Relaxed structures: Fm-3m LaN(100) on Fd-3m Si(110)

6 cells of LaN(100) on 4 of Si(110), with [001] along [001]; the film is strained by +2.7% and −3.2% in the plane and +0.6% along its normal. The learned potential PET-MAD placed the film on the substrate, for up to three pairs of terminations. DFT then relaxed up to 6 Å on each side of the interface, with the rest of the substrate held and the rest of the film rigid, and the same atoms of each slab alone.

The interface (8 H, 54 La, 54 N and 96 Si atoms), relaxed in r2SCAN+rVV10:
212
Lattice="0 5.431 0 -15.3612 0 0 0 0 60.48" pbc="T T F"
H -15.353 2.223 7.344
H -11.513 2.223 7.344
H -7.673 2.223 7.344
H -3.832 2.223 7.344
H -13.43 4.58 7.344
H -9.589 4.58 7.344
H -5.749 4.58 7.344
H -1.909 4.58 7.344
Si -13.434 0.02 8.56
Si -9.593 0.02 8.56
Si -5.753 0.02 8.56
Si -1.913 0.02 8.56
Si -15.353 1.355 8.561
Si -11.513 1.355 8.561
Si -7.672 1.355 8.561
Si -3.832 1.355 8.561
Si -15.355 2.723 10.46
Si -11.515 2.723 10.46
Si -7.675 2.723 10.46
Si -3.834 2.723 10.46
Si -13.434 4.077 10.459
Si -9.594 4.077 10.459
Si -5.754 4.077 10.459
Si -1.913 4.077 10.459
Si -13.439 0.004 12.374
Si -9.598 0.004 12.374
Si -5.758 0.004 12.374
Si -1.918 0.004 12.374
Si -15.357 1.359 12.373
Si -11.517 1.359 12.373
Si -7.677 1.359 12.373
Si -3.836 1.359 12.373
Si -11.521 2.716 14.287
Si -7.681 2.716 14.287
Si -3.84 2.716 14.287
Si 0 2.716 14.287
Si -13.441 4.073 14.287
Si -9.601 4.073 14.287
Si -5.76 4.073 14.287
Si -1.92 4.073 14.287
Si -13.441 0 16.207
Si -9.601 0 16.207
Si -5.76 0 16.207
Si -1.92 0 16.207
Si -11.521 1.358 16.207
Si -7.681 1.358 16.207
Si -3.84 1.358 16.207
Si 0 1.358 16.207
Si -11.521 2.716 18.128
Si -7.681 2.716 18.128
Si -3.84 2.716 18.128
Si 0 2.716 18.128
Si -13.441 4.073 18.128
Si -9.601 4.073 18.128
Si -5.76 4.073 18.128
Si -1.92 4.073 18.128
Si -13.441 0 20.048
Si -9.601 0 20.048
Si -5.76 0 20.048
Si -1.92 0 20.048
Si -11.521 1.358 20.048
Si -7.681 1.358 20.048
Si -3.84 1.358 20.048
Si 0 1.358 20.048
Si -11.521 2.716 21.968
Si -7.681 2.716 21.968
Si -3.84 2.716 21.968
Si 0 2.716 21.968
Si -13.441 4.073 21.968
Si -9.601 4.073 21.968
Si -5.76 4.073 21.968
Si -1.92 4.073 21.968
Si -13.441 0 23.888
Si -9.601 0 23.888
Si -5.76 0 23.888
Si -1.92 0 23.888
Si -11.521 1.358 23.888
Si -7.681 1.358 23.888
Si -3.84 1.358 23.888
Si 0 1.358 23.888
Si -11.522 2.779 25.71
Si -13.48 4.037 25.736
Si -9.563 4.036 25.735
Si -7.615 2.715 25.795
Si -0.066 2.714 25.796
Si -3.839 2.654 25.924
Si -5.717 4.086 25.91
Si -1.962 4.088 25.911
Si -13.421 0.11 27.476
Si -9.624 0.11 27.475
Si -11.523 1.447 27.588
Si -7.644 1.294 27.677
Si -0.039 1.294 27.678
Si -3.842 1.306 27.956
Si -5.759 5.33 27.984
Si -1.925 5.331 27.985
Si -15.105 2.832 29.344
Si -7.94 2.833 29.343
Si -11.523 2.831 29.441
Si -13.312 4.3 29.382
Si -9.734 4.3 29.381
Si -5.985 3.912 30.032
Si -1.701 3.912 30.032
Si -3.843 2.419 30.099
N -3.843 1.604 31.662
N -6.305 4.428 31.706
N -1.382 4.428 31.706
La -6.651 1.423 31.94
La -1.037 1.422 31.939
La -11.526 1.167 32.066
La -13.892 3.939 32.225
La -9.16 3.939 32.224
La -3.844 4.455 32.197
N -14.045 1.537 32.489
N -9.005 1.537 32.488
N -11.526 4.288 32.595
N -6.322 1.585 34.525
N -1.368 1.586 34.526
N -3.845 4.303 34.628
La -14.054 1.29 34.829
La -8.997 1.29 34.828
La -3.845 1.429 34.778
La -6.436 4.05 34.799
La -1.253 4.05 34.8
N -14.195 4.192 34.846
N -8.856 4.192 34.845
N -11.525 1.487 34.948
La -11.525 3.979 34.924
N -14.086 1.385 37.476
La -11.525 1.385 37.476
N -8.965 1.385 37.476
La -6.405 1.385 37.476
N -3.845 1.385 37.476
La -1.285 1.385 37.476
La -14.086 4.101 37.476
N -11.525 4.101 37.476
La -8.965 4.101 37.476
N -6.405 4.101 37.476
La -3.845 4.101 37.476
N -1.285 4.101 37.476
La -14.086 1.385 40.138
N -11.525 1.385 40.138
La -8.965 1.385 40.138
N -6.405 1.385 40.138
La -3.845 1.385 40.138
N -1.285 1.385 40.138
N -14.086 4.101 40.138
La -11.525 4.101 40.138
N -8.965 4.101 40.138
La -6.405 4.101 40.138
N -3.845 4.101 40.138
La -1.285 4.101 40.138
N -14.086 1.385 42.8
La -11.525 1.385 42.8
N -8.965 1.385 42.8
La -6.405 1.385 42.8
N -3.845 1.385 42.8
La -1.285 1.385 42.8
La -14.086 4.101 42.8
N -11.525 4.101 42.8
La -8.965 4.101 42.8
N -6.405 4.101 42.8
La -3.845 4.101 42.8
N -1.285 4.101 42.8
La -14.086 1.385 45.462
N -11.525 1.385 45.462
La -8.965 1.385 45.462
N -6.405 1.385 45.462
La -3.845 1.385 45.462
N -1.285 1.385 45.462
N -14.086 4.101 45.462
La -11.525 4.101 45.462
N -8.965 4.101 45.462
La -6.405 4.101 45.462
N -3.845 4.101 45.462
La -1.285 4.101 45.462
N -14.086 1.385 48.124
La -11.525 1.385 48.124
N -8.965 1.385 48.124
La -6.405 1.385 48.124
N -3.845 1.385 48.124
La -1.285 1.385 48.124
La -14.086 4.101 48.124
N -11.525 4.101 48.124
La -8.965 4.101 48.124
N -6.405 4.101 48.124
La -3.845 4.101 48.124
N -1.285 4.101 48.124
La -14.09 1.376 50.728
La -8.969 1.376 50.728
La -3.849 1.376 50.728
La -11.53 4.092 50.728
La -6.409 4.092 50.728
La -1.289 4.092 50.728
N -11.522 1.401 50.818
N -6.402 1.401 50.818
N -1.281 1.401 50.818
N -14.082 4.116 50.818
N -8.962 4.116 50.818
N -3.842 4.116 50.818
N -14.083 1.385 53.168
N -8.962 1.385 53.168
N -3.842 1.385 53.168
N -11.522 4.101 53.168
N -6.402 4.101 53.168
N -1.282 4.101 53.168
La -11.525 1.384 53.27
La -6.404 1.384 53.27
La -1.284 1.384 53.27
La -14.085 4.099 53.27
La -8.964 4.099 53.27
La -3.844 4.099 53.27

The strained slab of Fm-3m LaN(100) alone (54 La and 54 N atoms), relaxed in r2SCAN+rVV10:
108
Lattice="0 5.431 0 -15.3612 0 0 0 0 34.56" pbc="T T F"
La -11.526 1.297 6.7
La -6.406 1.297 6.7
La -1.285 1.297 6.7
La -14.086 4.013 6.7
La -8.966 4.013 6.7
La -3.846 4.013 6.7
N -14.086 1.588 6.855
N -8.966 1.588 6.855
N -3.846 1.588 6.855
N -11.526 4.303 6.855
N -6.406 4.303 6.855
N -1.285 4.303 6.855
N -11.526 1.438 9.183
N -6.406 1.438 9.183
N -1.286 1.438 9.183
N -14.086 4.153 9.183
N -8.966 4.153 9.183
N -3.846 4.153 9.183
La -14.086 1.3 9.268
La -8.966 1.3 9.268
La -3.846 1.3 9.268
La -11.526 4.015 9.268
La -6.406 4.015 9.268
La -1.286 4.016 9.268
N -14.086 1.365 11.954
La -11.526 1.365 11.954
N -8.966 1.365 11.954
La -6.406 1.365 11.954
N -3.846 1.365 11.954
La -1.286 1.365 11.954
La -14.086 4.081 11.954
N -11.526 4.081 11.954
La -8.966 4.081 11.954
N -6.406 4.081 11.954
La -3.846 4.081 11.954
N -1.286 4.081 11.954
La -14.086 1.365 14.616
N -11.526 1.365 14.616
La -8.966 1.365 14.616
N -6.406 1.365 14.616
La -3.846 1.365 14.616
N -1.286 1.365 14.616
N -14.086 4.081 14.616
La -11.526 4.081 14.616
N -8.966 4.081 14.616
La -6.406 4.081 14.616
N -3.846 4.081 14.616
La -1.286 4.081 14.616
N -14.086 1.365 17.278
La -11.526 1.365 17.278
N -8.966 1.365 17.278
La -6.406 1.365 17.278
N -3.846 1.365 17.278
La -1.286 1.365 17.278
La -14.086 4.081 17.278
N -11.526 4.081 17.278
La -8.966 4.081 17.278
N -6.406 4.081 17.278
La -3.846 4.081 17.278
N -1.286 4.081 17.278
La -14.086 1.365 19.94
N -11.526 1.365 19.94
La -8.966 1.365 19.94
N -6.406 1.365 19.94
La -3.846 1.365 19.94
N -1.286 1.365 19.94
N -14.086 4.081 19.94
La -11.526 4.081 19.94
N -8.966 4.081 19.94
La -6.406 4.081 19.94
N -3.846 4.081 19.94
La -1.286 4.081 19.94
N -14.086 1.365 22.602
La -11.526 1.365 22.602
N -8.966 1.365 22.602
La -6.406 1.365 22.602
N -3.846 1.365 22.602
La -1.286 1.365 22.602
La -14.086 4.081 22.602
N -11.526 4.081 22.602
La -8.966 4.081 22.602
N -6.406 4.081 22.602
La -3.846 4.081 22.602
N -1.286 4.081 22.602
La -14.091 1.356 25.206
La -8.97 1.356 25.206
La -3.85 1.356 25.206
La -11.53 4.072 25.206
La -6.41 4.072 25.206
La -1.29 4.072 25.206
N -11.523 1.381 25.296
N -6.403 1.381 25.296
N -1.282 1.381 25.296
N -14.083 4.096 25.296
N -8.963 4.096 25.296
N -3.842 4.096 25.296
N -14.084 1.366 27.647
N -8.963 1.366 27.647
N -3.843 1.366 27.647
N -11.523 4.081 27.647
N -6.403 4.081 27.647
N -1.282 4.081 27.647
La -11.526 1.364 27.749
La -6.405 1.364 27.749
La -1.285 1.364 27.749
La -14.086 4.08 27.749
La -8.965 4.08 27.749
La -3.845 4.08 27.749
